Relaxed structures: R-3m NaHF2(01-12) on P3221 SiO2(01-11)

4 cells of NaHF2(01-12) on 2 of SiO2(01-11), with [01-1-1] along [2-1-10]; the film is strained by +1.8% and −1.9% in the plane and +0.6% along its normal. The learned potential PET-MAD placed the film on the substrate, for up to three pairs of terminations. DFT then relaxed up to 6 Å on each side of the interface, with the rest of the substrate held and the rest of the film rigid, and the same atoms of each slab alone.

The interface (56 F, 28 H, 28 Na, 72 O and 36 Si atoms), relaxed in r2SCAN+rVV10:
220
Lattice="4.874 0 0 0 13.6808 0 0 0 50.4" pbc="T T F"
O 3.545 5.478 6.506
O 1.108 12.318 6.506
O 1.809 3.472 7.305
O 4.245 10.313 7.305
Si 2.731 4.816 7.621
Si 0.294 11.656 7.621
O 4.761 1.616 7.771
O 2.324 8.456 7.771
Si 1.31 2.265 8.191
Si 3.747 9.106 8.191
O 2.303 0.99 8.319
O 4.74 7.83 8.319
O 1.646 5.864 8.41
O 4.083 12.705 8.41
Si 3.807 0.562 8.476
Si 1.37 7.403 8.476
O 3.58 4.306 8.978
O 1.143 11.146 8.978
O 1.1 2.708 9.752
O 3.537 9.549 9.752
O 4.152 0.84 10.422
O 1.715 7.68 10.422
Si 3.594 4.703 10.51
Si 1.157 11.543 10.51
O 4.586 5.973 10.793
O 2.149 12.813 10.793
Si 0.173 2.236 10.944
Si 2.61 9.077 10.944
O 2.179 5.136 11.145
O 4.616 11.976 11.145
O 4.017 3.386 11.373
Si 1.16 6.329 11.364
O 1.58 10.226 11.373
Si 3.597 13.17 11.364
O 1.107 1.922 12.199
O 3.544 8.762 12.199
O 1.107 6.646 12.94
O 3.544 13.487 12.94
Si 1.132 2.183 13.795
Si 3.569 9.024 13.795
O 4.112 5.115 13.943
O 1.675 11.955 13.943
O 2.092 3.444 14.115
O 4.529 10.285 14.115
Si 0.173 6.402 14.23
Si 2.61 13.242 14.23
O 4.529 2.519 14.345
O 2.092 9.36 14.345
O 1.675 0.849 14.517
O 4.112 7.689 14.517
Si 3.569 3.78 14.666
Si 1.132 10.621 14.666
O 1.107 6.158 15.521
O 3.544 12.998 15.521
O 3.544 4.042 16.261
O 1.107 10.882 16.261
Si 1.132 6.419 17.116
Si 3.569 13.259 17.116
O 1.675 2.51 17.265
O 4.112 9.351 17.265
O 4.529 0.84 17.437
O 2.092 7.68 17.437
Si 2.61 3.797 17.552
Si 0.173 10.638 17.552
O 4.529 6.755 17.667
O 2.092 13.595 17.667
O 1.675 5.085 17.839
O 4.112 11.925 17.839
Si 1.132 1.176 17.987
Si 3.569 8.016 17.987
O 3.544 3.553 18.842
O 1.107 10.393 18.842
O 1.107 1.437 19.583
O 3.544 8.277 19.583
Si 3.582 3.807 20.443
Si 1.117 10.641 20.438
O 4.077 13.563 20.457
O 1.694 6.73 20.641
O 2.071 11.904 20.745
Si 0.132 1.153 20.828
O 4.554 5.054 20.793
Si 2.619 8.032 20.883
O 2.112 4.14 21.01
O 4.509 10.978 20.978
O 4.092 2.447 21.148
O 1.66 9.304 21.16
Si 3.556 12.259 21.251
Si 1.154 5.391 21.362
O 1.022 0.829 22.125
O 3.558 7.816 22.181
O 3.561 12.618 22.825
O 1.143 5.641 22.968
Si 1.087 1.119 23.708
O 4.049 4.119 23.714
O 1.76 10.962 23.722
Si 3.633 8.014 23.78
O 2.059 2.395 23.924
O 4.627 9.248 24.109
Si 2.669 12.265 24.125
Si 0.162 5.322 24.223
O 4.515 1.527 24.308
Si 3.518 2.787 24.437
O 2.206 8.428 24.418
O 1.631 13.476 24.434
O 4.106 6.643 24.485
Si 1.225 9.696 24.543
O 3.656 12.002 25.349
O 0.802 4.861 25.602
F 3.421 3.135 25.985
F 1.167 10.19 26.062
H 3.333 11.787 26.317
H 1.494 5.006 26.412
F 0.583 7.761 26.853
F 1.544 1.131 26.952
Na 3.941 6.205 27.138
Na 0.138 13.099 27.19
H 2.643 1.133 27.267
Na 0.466 2.975 27.321
H 1.58 7.852 27.26
Na 4.186 9.55 27.34
F 3.704 1.138 27.632
F 2.136 4.922 27.556
F 3.283 11.528 27.65
F 2.683 7.984 27.677
F 4.537 6.211 29.33
F 4.702 3.091 29.456
F 4.683 9.585 29.482
F 0.031 13.064 29.472
Na 3.059 4.605 29.798
H 0.683 6.251 29.846
Na 3.506 1.163 29.875
H 0.854 2.943 29.945
Na 3.182 7.947 29.907
H 0.865 9.668 29.932
Na 3.389 11.427 29.867
H 1.051 13.128 29.925
F 1.883 2.78 30.353
F 1.675 6.298 30.391
F 1.891 9.751 30.369
F 2.092 13.18 30.376
F 3.648 1.13 32.129
F 3.648 4.55 32.129
F 3.648 7.97 32.129
F 3.648 11.39 32.129
H 4.671 1.18 32.608
Na 2.234 2.892 32.607
H 4.671 4.6 32.608
Na 2.234 6.312 32.607
H 4.671 8.02 32.608
Na 2.234 9.732 32.607
H 4.671 11.44 32.608
Na 2.234 13.152 32.607
F 0.819 1.236 33.085
F 0.819 4.656 33.085
F 0.819 8.076 33.085
F 0.819 11.496 33.085
F 2.534 2.84 34.823
F 2.534 6.26 34.823
F 2.534 9.68 34.823
F 2.534 13.1 34.823
Na 1.119 1.182 35.3
H 3.557 2.89 35.302
Na 1.119 4.602 35.3
H 3.557 6.31 35.302
Na 1.119 8.022 35.3
H 3.557 9.73 35.302
Na 1.119 11.443 35.3
H 3.557 13.15 35.302
F 4.579 2.946 35.779
F 4.579 6.366 35.779
F 4.579 9.786 35.779
F 4.579 13.207 35.779
F 1.42 1.13 37.516
F 1.42 4.55 37.516
F 1.42 7.97 37.516
F 1.42 11.39 37.516
H 2.443 1.18 37.995
Na 0.005 2.892 37.993
H 2.443 4.6 37.995
Na 0.005 6.312 37.993
H 2.443 8.02 37.995
Na 0.005 9.732 37.993
H 2.443 11.44 37.995
Na 0.005 13.152 37.993
F 3.465 1.236 38.472
F 3.465 4.656 38.472
F 3.465 8.076 38.472
F 3.465 11.496 38.472
F 0.326 2.917 40.234
F 0.326 6.337 40.234
F 0.326 9.757 40.234
F 0.326 13.178 40.234
Na 3.798 1.207 40.74
H 1.356 2.918 40.699
Na 3.798 4.627 40.74
H 1.356 6.338 40.699
Na 3.798 8.048 40.74
H 1.356 9.758 40.699
Na 3.798 11.468 40.74
H 1.356 13.178 40.699
F 2.381 2.92 41.173
F 2.381 6.34 41.173
F 2.381 9.76 41.173
F 2.381 13.18 41.173
F 4.057 1.209 43.031
F 4.057 4.629 43.031
F 4.057 8.049 43.031
F 4.057 11.47 43.031
Na 2.625 2.92 43.407
Na 2.625 6.34 43.407
Na 2.625 9.76 43.407
Na 2.625 13.18 43.407
H 0.279 1.21 43.482
H 0.279 4.631 43.482
H 0.279 8.051 43.482
H 0.279 11.471 43.482
F 1.288 1.21 43.882
F 1.288 4.63 43.882
F 1.288 8.051 43.882
F 1.288 11.471 43.882

The strained slab of R-3m NaHF2(01-12) alone (56 F, 28 H and 28 Na atoms), relaxed in r2SCAN+rVV10:
112
Lattice="4.874 0 0 0 13.6808 0 0 0 30.24" pbc="T T F"
F 0.934 1.143 6.535
F 0.934 4.563 6.536
F 0.934 7.983 6.536
F 0.934 11.403 6.536
H 1.936 1.143 6.936
H 1.936 4.562 6.936
H 1.937 7.983 6.936
H 1.937 11.402 6.936
Na 4.46 2.853 7.02
Na 4.461 6.273 7.021
Na 4.461 9.693 7.021
Na 4.461 13.113 7.021
F 3.042 1.143 7.395
F 3.041 4.563 7.395
F 3.042 7.983 7.396
F 3.042 11.404 7.396
F 4.712 2.853 9.247
F 4.712 6.273 9.248
F 4.711 9.693 9.247
F 4.712 13.113 9.247
Na 3.298 1.144 9.683
H 0.869 2.853 9.722
Na 3.297 4.564 9.683
H 0.869 6.274 9.722
Na 3.297 7.984 9.683
H 0.869 9.694 9.722
Na 3.298 11.405 9.683
H 0.869 13.115 9.722
F 1.899 2.856 10.183
F 1.898 6.276 10.183
F 1.899 9.696 10.183
F 1.899 13.116 10.183
F 3.628 1.121 11.947
F 3.628 4.541 11.947
F 3.628 7.961 11.947
F 3.628 11.382 11.947
H 4.651 1.171 12.427
Na 2.214 2.883 12.425
H 4.651 4.591 12.427
Na 2.214 6.303 12.425
H 4.651 8.011 12.427
Na 2.214 9.724 12.425
H 4.651 11.431 12.427
Na 2.214 13.144 12.425
F 0.799 1.227 12.904
F 0.799 4.647 12.904
F 0.799 8.068 12.904
F 0.799 11.488 12.904
F 2.514 2.831 14.641
F 2.514 6.251 14.641
F 2.514 9.671 14.641
F 2.514 13.092 14.641
Na 1.1 1.173 15.118
H 3.537 2.881 15.12
Na 1.1 4.593 15.118
H 3.537 6.301 15.12
Na 1.1 8.013 15.118
H 3.537 9.721 15.12
Na 1.1 11.434 15.118
H 3.537 13.142 15.12
F 4.559 2.937 15.597
F 4.559 6.357 15.597
F 4.559 9.778 15.597
F 4.559 13.198 15.597
F 1.4 1.121 17.334
F 1.4 4.541 17.334
F 1.4 7.961 17.334
F 1.4 11.382 17.334
H 2.423 1.171 17.813
Na 4.859 2.883 17.812
H 2.423 4.591 17.813
Na 4.859 6.303 17.812
H 2.423 8.011 17.813
Na 4.859 9.724 17.812
H 2.423 11.431 17.813
Na 4.859 13.144 17.812
F 3.445 1.227 18.29
F 3.445 4.647 18.29
F 3.445 8.068 18.29
F 3.445 11.488 18.29
F 0.306 2.908 20.052
F 0.306 6.328 20.052
F 0.306 9.749 20.052
F 0.306 13.169 20.052
H 1.336 2.909 20.517
H 1.336 6.329 20.517
H 1.336 9.749 20.517
H 1.336 13.169 20.517
Na 3.778 1.198 20.558
Na 3.778 4.619 20.558
Na 3.778 8.039 20.558
Na 3.778 11.459 20.558
F 2.362 2.911 20.991
F 2.362 6.331 20.991
F 2.362 9.751 20.991
F 2.362 13.171 20.991
F 4.037 1.2 22.85
F 4.037 4.62 22.85
F 4.037 8.041 22.85
F 4.037 11.461 22.85
Na 2.605 2.911 23.226
Na 2.605 6.331 23.226
Na 2.605 9.751 23.226
Na 2.605 13.172 23.226
H 0.259 1.202 23.3
H 0.259 4.622 23.3
H 0.259 8.042 23.3
H 0.259 11.462 23.3
F 1.268 1.201 23.701
F 1.268 4.622 23.701
F 1.268 8.042 23.701
F 1.268 11.462 23.701
